Relaxed structures from a DFT study of amorphous Ti72Si18N10; melt-quenched

They can include metastable forms, forms that only their symmetry keeps from distorting, and reference structures, such as a clean host or a free molecule. Many lattices were held, and may come from another functional. Learned potentials proposed many of the starting structures, and made any amorphous part.

A cell of the glass (14 N, 25 Si and 101 Ti atoms), relaxed in PBEsol with its volume free:
140
Lattice="12.7523 0 0 0 12.7523 0 0 0 12.7523" pbc="T T T"
N 9.814 7.102 0.15
Ti 4.806 9.794 0.128
Ti 2.101 5.69 0.247
Ti 3.795 3.643 0.322
Ti 0.52 11.405 0.279
Ti 10.541 5.258 0.506
Si 11.749 0.603 0.624
Si 0.156 4.154 0.588
Ti 10.572 10.867 0.748
Ti 1.422 1.883 0.815
Si 9.125 2.857 0.846
Ti 2.915 11.848 0.824
Ti 8.016 6.05 0.943
Ti 4.541 6.431 0.994
Ti 7.271 11 0.994
Ti 4.614 1.328 1.098
Ti 2.161 8.698 1.092
Ti 6.701 8.254 1.576
Ti 6.367 3.751 1.673
Si 12.608 9.256 1.795
N 3.514 10.103 1.761
Ti 7.078 0.935 1.923
Ti 0.016 6.443 2.045
Ti 10.437 7.828 1.963
Ti 9.961 1.006 2.443
Si 8.91 9.643 2.438
Ti 11.601 3.15 2.509
Ti 4.793 11.604 2.525
Ti 0.233 0.26 2.816
N 7.332 5.207 2.806
Si 2.634 6.655 2.843
N 6.777 11.889 2.825
Ti 2.806 1.371 2.909
Ti 1.36 4.101 2.877
Ti 4.412 8.715 2.94
Ti 8.861 3.875 2.998
Ti 3.806 4.261 2.953
Si 10.584 5.647 3.111
Ti 2.079 10.573 3.129
Ti 5.601 6.129 3.343
Ti 11.208 10.441 3.506
Ti 8.217 6.896 3.639
N 6.353 7.982 3.563
Ti 6.68 9.999 3.613
N 11.568 1.523 3.708
Ti 8.656 11.899 3.658
Ti 5.236 2.309 3.966
Ti 0.821 8.321 4.144
Si 7.889 1.661 4.2
Ti 7.086 4.21 4.675
Ti 6.019 12.673 4.687
Si 2.777 3.023 4.939
Ti 12.296 4.957 4.895
Ti 10.853 7.539 4.898
Si 0.499 11.301 4.865
Ti 11.183 12.69 4.892
Ti 0.293 2.18 4.97
Ti 10.149 2.355 5.014
Ti 2.577 12.75 4.988
N 9.951 11.185 5.094
Ti 8.952 9.504 5.22
Ti 4.282 10.54 5.239
Ti 3.624 7.674 5.308
Ti 9.652 4.834 5.44
Ti 1.924 5.588 5.405
Ti 6.336 7.99 5.554
Ti 4.614 4.709 5.83
N 1.711 7.743 5.916
Si 6.795 10.589 6.006
Si 8.63 7.111 6.204
Ti 11.448 10.147 6.225
Ti 1.855 9.806 6.386
Ti 6.813 2.079 6.482
Ti 8.801 12.454 6.489
Ti 4.019 1.646 6.744
Ti 12.672 7.388 6.772
Si 11.182 1.124 7.018
Ti 7.14 5.155 7.087
Ti 0.714 12.732 7.138
Ti 11.741 3.672 7.158
Ti 1.588 3.193 7.399
Si 5.155 6.876 7.515
Ti 4.906 9.488 7.536
Ti 6.158 12.351 7.603
Ti 9.264 2.649 7.702
Ti 10.305 5.888 7.695
Ti 2.577 7.451 7.745
Ti 3.35 11.925 7.729
Ti 10.196 8.483 7.759
N 7.805 1.041 7.856
Si 5.353 3.352 8.061
Ti 8.103 10.206 8.116
Ti 3.459 4.995 8.208
Ti 11.036 11.658 8.525
Ti 7.489 7.556 8.618
Ti 0.037 9.43 8.642
Ti 0.678 5.531 8.709
N 0.076 3.603 8.883
Si 2.661 9.685 8.889
Si 2.335 1.292 8.953
Ti 12.222 1.713 9.211
Si 8.529 4.914 9.181
Ti 5.123 0.933 9.428
Ti 7.354 2.553 9.476
Ti 8.274 12.667 9.469
Si 11.585 7.219 9.619
Ti 1.039 11.85 9.638
Ti 6.043 5.294 9.651
Ti 4.652 8.1 9.744
Ti 11.083 4.352 9.84
Ti 4.634 10.99 9.929
Si 9.802 2.058 10.204
Ti 3.893 3.156 10.191
Ti 9.945 9.492 10.21
Ti 1.433 7.715 10.356
Ti 6.978 9.773 10.626
N 6.816 0.937 10.683
Ti 1.139 3.485 10.706
Ti 3.497 5.789 10.698
Ti 9.391 6.675 10.933
Si 12.245 10.324 11.015
Ti 10.918 12.587 11.087
Ti 3.128 0.501 11.32
Si 0.511 0.939 11.418
Ti 2.294 10.199 11.355
N 2.788 4.18 11.537
Ti 12.616 5.802 11.47
Ti 8.38 4.099 11.574
Ti 6.327 7.387 11.685
Si 8.809 11.27 11.653
N 3.916 11.342 11.812
Ti 5.985 2.377 11.87
Si 3.461 7.885 11.948
Ti 5.802 12.336 11.887
Ti 8.376 0.985 12.068
Ti 11.284 2.696 12.071
Si 5.921 4.908 12.175
Ti 11.675 8.095 12.293
Ti 8.769 8.772 12.608
N 6.771 9.221 12.571

A cell of the glass (14 N, 25 Si and 101 Ti atoms), relaxed in PBEsol with its volume free:
140
Lattice="12.7221 0 0 0 12.7221 0 0 0 12.7221" pbc="T T T"
Ti 11.511 5.857 0.038
Si 10.91 8.437 0.017
Ti 7.676 0.685 0.204
Si 4.704 8.533 0.278
Si 1.792 9.589 0.324
N 3.483 5.467 0.421
Ti 7.358 8.308 0.449
Ti 12.059 10.608 0.372
Ti 0.139 2.689 0.674
N 0.753 6.453 0.786
Ti 10.037 12.581 0.765
Si 2.682 2.023 0.856
Si 12.46 0.244 0.979
Ti 5.386 6.081 1.009
N 7.446 6.307 1.099
Ti 5.778 2.57 1.279
Ti 3.841 10.933 1.341
Si 7.81 10.922 1.349
Ti 9.413 6.783 1.514
Ti 2.682 7.145 1.475
Ti 7.864 4.343 1.641
Ti 12.637 8.075 1.725
Si 5.92 12.682 1.77
Si 8.998 2.017 2.035
Ti 10.789 4.001 2.003
Ti 10.015 9.65 2.107
Ti 3.313 4.313 2.2
Ti 0.638 5.31 2.443
N 12.052 9.958 2.398
Ti 1.556 0.209 2.61
Ti 5.231 8.642 2.728
Ti 1.319 10.213 2.654
Ti 4.07 1.393 2.852
Ti 11.399 1.649 2.935
Si 5.754 4.446 3.034
Ti 1.29 2.665 3.099
N 2.502 5.939 3.146
Ti 11.545 11.775 3.11
Ti 7.118 6.74 3.154
Ti 8.622 12.393 3.223
Ti 6.851 1.88 3.516
Ti 11.466 6.505 3.481
Si 9.273 5.204 3.628
Ti 7.673 9.363 3.566
Ti 5.9 11.08 3.68
N 3.122 2.922 3.879
Si 3.463 11.858 3.874
Ti 4.294 6.373 4.004
Ti 1.446 7.402 4.238
Ti 9.497 7.788 4.345
Ti 11.994 9.315 4.353
N 1.252 9.448 4.543
Ti 3.303 9.439 4.457
Ti 9.391 2.786 4.654
Ti 2.15 4.607 4.711
Si 9.701 10.471 4.706
N 0.337 5.809 4.771
Ti 11.916 4.149 4.939
Ti 4.739 3.263 5.022
Ti 1.155 11.458 5.028
Ti 0.201 1.4 5.063
Ti 7.254 4.491 5.069
Ti 2.777 1.264 5.21
Ti 5.633 0.109 5.431
Ti 5.658 9.187 5.679
Ti 8.85 0.272 5.908
Ti 11.649 6.924 5.984
Ti 11.391 11.869 6.005
Si 6.989 2.16 6.056
Ti 9.415 5.421 6.206
Ti 6.07 6.482 6.205
N 10.387 3.636 6.271
Ti 3.483 7.653 6.358
Ti 7.695 10.609 6.458
Ti 3.434 11.285 6.486
Si 3.776 5.051 6.605
Ti 1.308 9.199 6.585
Ti 8.433 7.978 6.69
Ti 11.399 1.946 6.847
Ti 1.608 3.192 6.967
Ti 1.266 6.018 6.962
Ti 10.628 9.253 6.991
Ti 1.101 0.164 7.291
Ti 4.552 1.418 7.305
Ti 8.914 2.917 7.546
Ti 5.921 3.931 7.672
Si 5.552 11.584 7.693
Ti 11.52 4.501 7.76
Ti 7.353 0.53 8.125
Si 6.495 8.334 8.116
Si 12.525 7.91 8.18
Si 10.247 6.85 8.277
Ti 12.336 10.578 8.317
N 0.808 4.528 8.371
Ti 10.716 0.259 8.497
Ti 4.319 9.47 8.512
Ti 7.526 5.904 8.565
Ti 4.55 6.562 8.566
Si 2.161 10.655 8.735
Ti 9.317 10.855 8.695
Si 2.55 1.629 8.843
Ti 0.215 2.646 9.158
Ti 2.073 7.846 9.307
Ti 2.564 4.562 9.542
Si 10.334 2.541 9.723
Ti 8.494 8.376 9.676
Ti 6.907 10.695 9.708
Ti 7.666 3.069 9.759
Ti 0.035 5.848 9.768
Ti 4.728 2.329 9.858
N 3.976 8.051 9.927
Ti 4.034 12.218 9.873
Ti 0.83 12.594 9.892
Ti 9.852 5.093 10.127
Si 5.497 4.821 10.162
Ti 11.142 8.591 10.229
Ti 8.966 0.307 10.538
Si 11.084 11.323 10.527
Si 6.424 0.501 10.594
N 1.794 6.235 10.662
Ti 5.888 8.148 10.668
Ti 0.653 10.041 10.737
Ti 3.415 9.732 11.116
Ti 1.949 2.16 11.218
Ti 11.99 3.736 11.309
N 7.319 9.419 11.278
Ti 11.703 0.984 11.365
Ti 3.644 6.634 11.37
Si 9.473 7.128 11.596
Ti 6.658 3.058 11.798
Ti 7.46 5.734 11.813
Ti 9.062 10.233 11.827
Ti 0.8 7.641 11.854
N 3.929 11.606 11.951
Ti 4.092 3.795 12.133
Ti 5.886 10.845 12.166
Ti 9.552 2.939 12.309
Ti 4.581 0.746 12.384
Ti 1.607 5.031 12.351
Ti 1.984 12.18 12.439

A cell of the glass (14 N, 25 Si and 101 Ti atoms), relaxed in PBEsol with its volume free:
140
Lattice="12.754 0 0 0 12.754 0 0 0 12.754" pbc="T T T"
Ti 11.6 1.384 0.035
Ti 2.24 0.011 0.174
Ti 5.206 0.857 0.342
N 11.154 8.272 0.414
Si 0.988 5.072 0.609
N 6.374 2.475 0.736
Ti 2.292 7.258 0.811
Ti 12.011 11.67 0.783
N 3.383 1.639 0.928
Ti 7.743 3.957 1.138
Ti 11.438 4.063 1.211
Ti 0.164 8.836 1.268
Ti 1.561 2.609 1.372
Ti 7.719 9.673 1.489
Ti 10.405 9.771 1.502
Ti 4.688 11.246 1.507
Ti 4.614 3.139 1.736
Si 9.618 2.164 1.795
Ti 4.97 8.722 1.768
Si 7.076 12.216 1.819
Ti 4.91 5.947 1.854
Ti 7.835 6.734 1.899
Ti 10.717 6.878 1.878
Ti 2.006 10.719 1.967
Ti 9.623 12.37 1.988
Si 0.725 0.355 2.392
Ti 7.124 1.904 2.614
Ti 3.264 0.664 2.661
Ti 2.489 4.753 2.816
Ti 0.477 6.436 2.862
N 4.429 4.458 3.327
Ti 2.978 7.972 3.392
Ti 11.951 11.242 3.397
Ti 11.339 1.421 3.532
Ti 9.177 8.263 3.47
Si 12.285 3.978 3.608
Ti 5.592 0.052 3.842
Ti 9.32 3.794 3.785
Ti 6.39 4.449 3.816
N 4.807 8.943 3.824
Ti 6.536 10.151 3.803
Ti 11.963 8.562 3.923
N 10.3 12.358 3.883
Ti 6.045 7.336 3.954
Ti 3.832 10.724 4.117
N 2.044 6.218 4.205
Ti 1.456 2.28 4.271
Ti 8.272 0.02 4.351
Si 8.306 6.069 4.418
Si 1.342 9.949 4.361
Ti 9.516 10.503 4.446
Ti 11.026 6.088 4.544
Ti 4.126 2.876 4.673
Ti 3.901 5.694 4.918
Ti 0.987 12.453 4.956
Si 3.491 0.362 5.168
Ti 6.694 2.081 5.363
Ti 0.859 5.125 5.54
Si 9.357 1.962 5.571
Ti 1.745 7.715 5.601
Si 10.246 8.511 5.832
Ti 11.218 3.603 5.942
Ti 7.684 8.532 5.932
Ti 4.59 8.636 5.897
Ti 10.82 12.591 5.85
Ti 6.242 11.217 6.057
Ti 6.505 5.923 6.276
Ti 12.341 10.191 6.318
Si 12.688 1.561 6.364
N 11.612 5.508 6.405
Ti 2.456 11.111 6.534
Si 2.876 4.113 6.824
Ti 9.556 6.031 6.813
Ti 12.19 7.381 6.879
Ti 2.407 1.6 6.951
Ti 8.111 3.474 7.125
Ti 9.166 10.651 7.072
Ti 5.128 0.598 7.287
Ti 8.141 0.557 7.348
N 6.674 2.035 7.424
Ti 5.305 3.617 7.41
N 7.789 7.184 7.383
Ti 4.097 6.395 7.663
Ti 2.152 8.802 7.763
Ti 10.662 2.012 7.928
Si 1.589 6.274 8.017
N 4.195 8.385 7.987
Ti 0.18 12.449 8.111
Ti 4.335 10.371 8.242
Ti 9.341 8.251 8.344
Ti 12.074 5.193 8.384
Ti 6.242 8.252 8.382
Ti 0.752 2.912 8.554
Ti 7.491 5.625 8.626
Ti 6.902 11.149 8.575
Si 2.945 12.471 8.596
Si 9.699 4.238 8.831
Si 11.648 10.06 8.867
Ti 10.054 12.118 9.092
Ti 3.886 2.001 9.278
Ti 6.63 1.895 9.471
Ti 2.935 4.417 9.481
Ti 12.647 7.758 9.488
Ti 1.623 10.475 9.739
Ti 3.46 7.938 9.968
Si 11.887 1.551 10.086
N 2.161 2.629 10.138
Ti 10.075 6.445 10.123
Ti 9.325 1.839 10.178
Ti 5.292 5.837 10.226
N 12.025 5.967 10.3
Si 5.519 9.943 10.348
Ti 1.527 0.703 10.403
Si 7.689 7.352 10.397
Ti 8.518 9.904 10.401
Ti 4.706 12.457 10.548
Si 7.853 12.558 10.469
Ti 1.267 5.824 10.732
Ti 11.297 4.077 10.792
Ti 12.058 11.923 10.81
Ti 8.121 4.226 10.857
N 5.047 1.655 10.967
Si 1.29 8.387 11.488
Ti 11.481 9.438 11.475
Ti 0.842 3.23 11.573
Ti 3.29 2.291 11.815
Ti 5.74 3.407 11.784
Ti 3.532 9.853 12.119
Ti 12.005 6.687 12.238
Ti 6.399 8.548 12.164
Si 1.05 10.633 12.227
Ti 6.648 11.196 12.242
Ti 9.603 11.617 12.164
Si 4.377 7.197 12.292
Si 9.701 3.02 12.368
Ti 6.804 5.964 12.416
Ti 9.226 8.066 12.417
Ti 3.401 4.871 12.472
Ti 7.909 1.301 12.635
Si 9.593 5.495 12.644
